Relaxed structures from a DFT study of CH2OH adsorbed on Rh(111) precovered with 9.9 CO per nm²

They can include metastable forms and reference structures, such as a clean host or a free molecule. Learned potentials proposed many of the starting structures, and made any amorphous part.

A slab (C11H3O11Rh64), relaxed in rev-vdW-DF2 with the first 32 atoms held:
89
Lattice="10.7803 0 0 -5.3901 9.336 0 0 0 22.5" pbc="T T F"
Rh 0 1.556 6
Rh 2.695 1.556 6
Rh 5.39 1.556 6
Rh 8.085 1.556 6
Rh -1.347 3.89 6
Rh 1.347 3.89 6
Rh 4.043 3.89 6
Rh 6.738 3.89 6
Rh -2.695 6.224 6
Rh 0 6.224 6
Rh 2.695 6.224 6
Rh 5.39 6.224 6
Rh -4.043 8.558 6
Rh -1.348 8.558 6
Rh 1.348 8.558 6
Rh 4.043 8.558 6
Rh 1.347 0.778 8.2
Rh 4.043 0.778 8.2
Rh 6.738 0.778 8.2
Rh 9.433 0.778 8.2
Rh 0 3.112 8.2
Rh 2.695 3.112 8.2
Rh 5.39 3.112 8.2
Rh 8.085 3.112 8.2
Rh -1.347 5.446 8.2
Rh 1.347 5.446 8.2
Rh 4.043 5.446 8.2
Rh 6.738 5.446 8.2
Rh -2.695 7.78 8.2
Rh 0 7.78 8.2
Rh 2.695 7.78 8.2
Rh 5.39 7.78 8.2
Rh 1.341 2.344 10.369
Rh 4.033 2.339 10.354
Rh 9.42 2.338 10.36
Rh 6.734 2.352 10.374
Rh 0.003 4.668 10.372
Rh 2.686 4.67 10.374
Rh 5.403 4.663 10.385
Rh 8.071 4.668 10.381
Rh -1.356 7.005 10.379
Rh 1.337 7.009 10.351
Rh 4.043 7.006 10.384
Rh 6.729 7.007 10.359
Rh -2.694 9.327 10.377
Rh -0.011 9.333 10.37
Rh 2.699 9.335 10.375
Rh 5.385 9.329 10.379
Rh 0.007 1.548 12.623
Rh 2.677 1.545 12.62
Rh 5.395 1.563 12.573
Rh 8.065 1.569 12.601
Rh -1.355 3.903 12.626
Rh 4.047 3.902 12.626
Rh -2.704 6.212 12.637
Rh -0.01 6.222 12.633
Rh 2.697 6.227 12.636
Rh 5.39 6.207 12.64
Rh -4.045 8.556 12.64
Rh 1.341 8.574 12.576
Rh 6.736 3.842 12.686
Rh 1.342 3.895 12.656
Rh -1.325 8.573 12.671
Rh 4.009 8.581 12.666
C -1.251 2.381 14.027
C 3.974 2.355 13.98
C 1.347 7.017 14.025
C 1.344 0.756 14.085
C -1.339 5.502 14.078
C 4.021 5.481 14.078
C 6.728 6.945 14.07
C 1.353 3.918 14.513
C -1.269 8.624 14.52
C 3.942 8.641 14.519
C 6.76 3.627 14.856
H 7.713 4.092 15.112
O -1.284 2.344 15.206
O 4.054 2.299 15.173
O 6.761 2.313 15.245
H 5.882 4.186 15.195
O 1.346 7.121 15.202
O 1.345 0.765 15.262
O -1.335 5.488 15.259
O 4.018 5.47 15.259
O 6.731 6.952 15.25
H 5.835 2.056 15.462
O 1.365 3.932 15.659
O -1.239 8.653 15.667
O 3.919 8.668 15.665

A slab (C11H3O11Rh64), relaxed in rev-vdW-DF2 with the first 32 atoms held:
89
Lattice="10.7803 0 0 -5.3901 9.336 0 0 0 22.5" pbc="T T F"
Rh 0 1.556 6
Rh 2.695 1.556 6
Rh 5.39 1.556 6
Rh 8.085 1.556 6
Rh -1.347 3.89 6
Rh 1.347 3.89 6
Rh 4.043 3.89 6
Rh 6.738 3.89 6
Rh -2.695 6.224 6
Rh 0 6.224 6
Rh 2.695 6.224 6
Rh 5.39 6.224 6
Rh -4.043 8.558 6
Rh -1.348 8.558 6
Rh 1.348 8.558 6
Rh 4.043 8.558 6
Rh 1.347 0.778 8.2
Rh 4.043 0.778 8.2
Rh 6.738 0.778 8.2
Rh 9.433 0.778 8.2
Rh 0 3.112 8.2
Rh 2.695 3.112 8.2
Rh 5.39 3.112 8.2
Rh 8.085 3.112 8.2
Rh -1.347 5.446 8.2
Rh 1.347 5.446 8.2
Rh 4.043 5.446 8.2
Rh 6.738 5.446 8.2
Rh -2.695 7.78 8.2
Rh 0 7.78 8.2
Rh 2.695 7.78 8.2
Rh 5.39 7.78 8.2
Rh 0.003 0.002 10.368
Rh 2.683 0.004 10.357
Rh 5.379 0.005 10.378
Rh 8.076 0.003 10.351
Rh -1.344 2.34 10.364
Rh 1.344 2.336 10.386
Rh 4.045 2.329 10.376
Rh 6.728 2.338 10.37
Rh -2.697 4.676 10.375
Rh -0.001 4.674 10.354
Rh 2.69 4.68 10.384
Rh 5.375 4.672 10.354
Rh -4.037 6.995 10.378
Rh -1.357 6.998 10.381
Rh 1.34 7.022 10.406
Rh 4.04 7 10.375
Rh 5.432 1.522 12.639
Rh 2.715 1.552 12.636
Rh 8.099 1.576 12.552
Rh -1.339 3.884 12.63
Rh 1.359 3.885 12.628
Rh 4.043 3.869 12.63
Rh 6.738 3.879 12.631
Rh 5.385 6.222 12.64
Rh -4.051 8.557 12.633
Rh 1.377 8.619 12.615
Rh 4.055 8.557 12.566
Rh -0.02 1.543 12.677
Rh -2.709 6.218 12.669
Rh 0.006 6.221 12.654
Rh 2.69 6.261 12.684
Rh -1.332 8.554 12.659
C 8.114 3.161 14.039
C 5.339 7.775 14.049
C 2.659 0.005 14.058
C 2.753 3.069 14.091
C 0.021 4.612 14.071
C 5.359 4.604 14.059
C -0.392 7.515 14.114
C -0.103 1.493 14.527
C -2.845 6.166 14.518
C 2.625 6.367 14.523
C 5.739 1.194 14.675
O 6.826 0.263 14.788
H 6.041 2.157 15.099
O 2.646 0 15.241
H 4.836 0.799 15.151
O 8.109 3.052 15.215
O 0.019 4.598 15.25
O 5.354 4.601 15.24
O 5.26 7.824 15.225
O 2.736 3.079 15.268
O -0.282 7.581 15.293
H 1.142 8.857 15.366
O -0.13 1.473 15.673
O -2.917 6.135 15.662
O 2.571 6.442 15.67

A slab (C11H3O11Rh64), relaxed in rev-vdW-DF2 with the first 32 atoms held:
89
Lattice="10.7803 0 0 -5.3901 9.336 0 0 0 22.5" pbc="T T F"
Rh 0 1.556 6
Rh 2.695 1.556 6
Rh 5.39 1.556 6
Rh 8.085 1.556 6
Rh -1.347 3.89 6
Rh 1.347 3.89 6
Rh 4.043 3.89 6
Rh 6.738 3.89 6
Rh -2.695 6.224 6
Rh 0 6.224 6
Rh 2.695 6.224 6
Rh 5.39 6.224 6
Rh -4.043 8.558 6
Rh -1.348 8.558 6
Rh 1.348 8.558 6
Rh 4.043 8.558 6
Rh 1.347 0.778 8.2
Rh 4.043 0.778 8.2
Rh 6.738 0.778 8.2
Rh 9.433 0.778 8.2
Rh 0 3.112 8.2
Rh 2.695 3.112 8.2
Rh 5.39 3.112 8.2
Rh 8.085 3.112 8.2
Rh -1.347 5.446 8.2
Rh 1.347 5.446 8.2
Rh 4.043 5.446 8.2
Rh 6.738 5.446 8.2
Rh -2.695 7.78 8.2
Rh 0 7.78 8.2
Rh 2.695 7.78 8.2
Rh 5.39 7.78 8.2
Rh 2.687 0.009 10.35
Rh -0.008 0.019 10.352
Rh 5.391 0.009 10.364
Rh 8.077 0.001 10.358
Rh -1.347 2.335 10.377
Rh 1.342 2.341 10.38
Rh 4.052 2.339 10.379
Rh 6.73 2.34 10.376
Rh -2.699 4.679 10.387
Rh -0.004 4.666 10.363
Rh 2.691 4.675 10.379
Rh 5.379 4.682 10.385
Rh -1.359 6.992 10.384
Rh 1.357 6.994 10.382
Rh 4.045 7.001 10.38
Rh 6.733 6.999 10.361
Rh -4.032 8.578 12.533
Rh 8.091 1.56 12.636
Rh -1.363 3.893 12.643
Rh 1.362 3.892 12.638
Rh 4.052 3.895 12.643
Rh -2.744 6.242 12.569
Rh 0 6.219 12.632
Rh -1.326 8.546 12.622
Rh 1.346 8.543 12.637
Rh 4.05 8.559 12.562
Rh -0.001 1.534 12.663
Rh 5.4 1.542 12.661
Rh 2.705 1.57 12.654
Rh 6.739 3.892 12.682
Rh 2.743 6.233 12.66
Rh 5.441 6.301 12.731
C -2.658 9.332 13.986
C 2.708 9.3 14.01
C 2.575 3.045 14.111
C 8.117 3.176 14.109
C 5.369 4.113 14.149
C -0.054 4.687 14.07
C -0.098 7.663 14.087
C 5.41 1.337 14.508
C -0.019 1.439 14.511
C 2.84 6.21 14.507
O -3.276 6.406 14.731
C 6.127 6.833 14.653
H 6.043 7.899 14.903
H -2.748 7.131 15.142
O -0.031 4.675 15.248
O -2.753 9.197 15.17
O 2.799 9.241 15.189
O 2.597 3.062 15.287
O 8.125 3.122 15.284
O 5.335 4.123 15.323
H 5.526 6.232 15.342
O -0.108 7.666 15.267
O 5.415 1.215 15.647
O -0.016 1.378 15.657
O 2.901 6.191 15.654

A slab (C11H3O11Rh64), relaxed in rev-vdW-DF2 with the first 32 atoms held:
89
Lattice="10.7803 0 0 -5.3901 9.336 0 0 0 22.5" pbc="T T F"
Rh 0 1.556 6
Rh 2.695 1.556 6
Rh 5.39 1.556 6
Rh 8.085 1.556 6
Rh -1.347 3.89 6
Rh 1.347 3.89 6
Rh 4.043 3.89 6
Rh 6.738 3.89 6
Rh -2.695 6.224 6
Rh 0 6.224 6
Rh 2.695 6.224 6
Rh 5.39 6.224 6
Rh -4.043 8.558 6
Rh -1.348 8.558 6
Rh 1.348 8.558 6
Rh 4.043 8.558 6
Rh 1.347 0.778 8.2
Rh 4.043 0.778 8.2
Rh 6.738 0.778 8.2
Rh 9.433 0.778 8.2
Rh 0 3.112 8.2
Rh 2.695 3.112 8.2
Rh 5.39 3.112 8.2
Rh 8.085 3.112 8.2
Rh -1.347 5.446 8.2
Rh 1.347 5.446 8.2
Rh 4.043 5.446 8.2
Rh 6.738 5.446 8.2
Rh -2.695 7.78 8.2
Rh 0 7.78 8.2
Rh 2.695 7.78 8.2
Rh 5.39 7.78 8.2
Rh -1.353 2.343 10.347
Rh 5.383 -0.001 10.375
Rh 1.349 2.338 10.372
Rh 4.031 2.345 10.354
Rh 6.729 2.344 10.375
Rh -0.008 4.671 10.383
Rh 2.686 4.668 10.387
Rh 5.396 4.665 10.379
Rh 8.075 4.669 10.381
Rh -1.349 7.01 10.381
Rh 1.343 7.001 10.356
Rh 4.039 7.005 10.387
Rh 6.728 7.008 10.358
Rh -2.687 9.333 10.377
Rh 2.69 9.334 10.37
Rh 5.388 9.333 10.368
Rh -0.001 1.552 12.566
Rh 2.688 1.56 12.634
Rh 5.397 1.561 12.633
Rh 8.074 1.556 12.568
Rh -1.369 3.854 12.569
Rh 4.058 3.898 12.634
Rh -2.688 6.207 12.647
Rh 2.699 6.218 12.631
Rh 5.397 6.208 12.634
Rh -4.049 8.568 12.628
Rh 1.351 8.558 12.634
Rh 1.307 3.879 12.684
Rh 6.789 3.863 12.682
Rh 0 6.218 12.654
Rh -1.354 8.566 12.664
Rh 4.039 8.585 12.677
C 6.69 0.735 14.024
C 1.322 0.815 14.047
C 6.717 7.034 14.049
C 4.038 2.367 14.054
C 4.105 5.411 14.091
C -1.333 5.784 14.118
C 1.389 7.007 14.074
C 1.191 3.873 14.531
C -1.371 8.665 14.517
C 4.037 8.671 14.523
C 7.061 3.778 14.804
O 8.269 3.173 15.117
H 7.091 4.825 15.111
O 6.801 0.806 15.209
O 1.239 0.859 15.223
O 4.037 2.366 15.236
H 6.194 3.234 15.194
O -4.067 7.048 15.232
O 4.091 5.423 15.268
O -1.334 5.673 15.286
O 1.4 7.016 15.253
H 8.088 2.237 15.362
O 1.138 3.879 15.677
O -1.377 8.722 15.662
O 4.035 8.712 15.67
